Relaxed structures from a DFT study of the reaction SiH4* → SiH3* + H* on Si-terminated tetragonal MoSi2(112) precovered with 14.5 F per nm²

They can include metastable forms and reference structures, such as a clean host or a free molecule. Learned potentials proposed many of the starting structures, and made any amorphous part.

A slab (F18Mo24Si60), relaxed in rev-vdW-DF2 with the first 48 atoms held:
102
Lattice="12.8556 0 0 -3.222 9.6417 0 0 0 25" pbc="T T F"
Si 3.178 3.18 6
Si 9.606 3.18 6
Si -0.039 6.394 6
Si 6.389 6.394 6
Si 3.172 9.608 6
Si 9.6 9.608 6
Si 5.609 2.397 6.673
Si 12.036 2.397 6.673
Si 2.392 5.611 6.673
Si 8.82 5.611 6.673
Si -0.825 8.825 6.673
Si 5.603 8.825 6.673
Mo 1.581 1.583 7.321
Mo 8.009 1.583 7.321
Mo 4.793 4.797 7.321
Mo 11.22 4.797 7.321
Mo 1.576 8.011 7.321
Mo 8.004 8.011 7.321
Si 3.982 0.769 7.968
Si 10.41 0.769 7.968
Si 0.765 3.983 7.968
Si 7.193 3.983 7.968
Si 3.977 7.197 7.968
Si 10.404 7.197 7.968
Si 3.196 3.199 8.641
Si 9.624 3.199 8.641
Si -0.02 6.413 8.641
Si 6.407 6.413 8.641
Si 3.191 9.627 8.641
Si 9.619 9.627 8.641
Mo 5.597 2.385 9.289
Mo 12.024 2.385 9.289
Mo 2.38 5.599 9.289
Mo 8.808 5.599 9.289
Mo -0.836 8.813 9.289
Mo 5.591 8.813 9.289
Si 1.57 1.571 9.937
Si 7.997 1.571 9.937
Si 4.781 4.785 9.937
Si 11.209 4.785 9.937
Si 1.564 7.999 9.937
Si 7.992 7.999 9.937
Si 4 0.787 10.609
Si 10.428 0.787 10.609
Si 0.784 4.001 10.609
Si 7.212 4.001 10.609
Si 3.995 7.215 10.609
Si 10.423 7.215 10.609
Mo 3.196 3.178 11.22
Mo 9.607 3.183 11.237
Mo 6.385 6.385 11.226
Mo 3.166 9.6 11.228
Mo 9.607 9.625 11.219
Mo -0.044 6.412 11.264
Si 5.575 2.326 11.939
Si 11.987 2.387 11.937
Si 2.396 5.556 11.89
Si 8.763 5.56 12.036
Si -0.876 8.825 11.988
Si 5.559 8.758 12.053
Si 1.621 1.611 12.447
Si 8.043 1.582 12.446
Si 4.806 4.787 12.437
Si 11.237 4.837 12.548
Si 1.561 8.017 12.544
Si 8.024 8.065 12.461
Mo 0.792 3.985 13.117
Mo 4.024 0.82 13.208
Mo 10.463 0.844 13.196
Mo 3.97 7.149 13.238
Mo 10.385 7.281 13.182
Mo 7.179 3.953 13.253
Si -0.033 6.302 13.811
Si 2.736 2.822 14.214
Si 9.182 9.258 14.332
Si 9.101 2.58 14.401
Si 2.683 9.057 14.438
Si 5.652 5.537 14.53
Si 2.283 5.712 14.533
Si 5.702 2.292 14.564
Si -0.638 2.379 14.556
F 6.942 0.675 15.022
F 0.579 0.921 15.013
F 9.254 6.435 14.98
Si -1.055 8.119 14.98
F 6.248 9.425 14.988
Si 8.463 4.976 15.08
Si 5.271 8.086 15.109
F -0.216 9.541 15.077
F 10.005 4.188 15.215
F 6.628 7.033 15.4
F 2.672 2.667 15.822
F 8.692 8.822 15.812
F 8.816 2.139 15.928
F 2.066 8.642 15.873
F 5.08 5.09 15.969
F 5.48 2.415 16.145
F 11.937 2.635 16.115
F 2.208 5.615 16.132
F -1.233 7.77 16.52
F 8.031 4.993 16.607
F 4.782 8.226 16.613
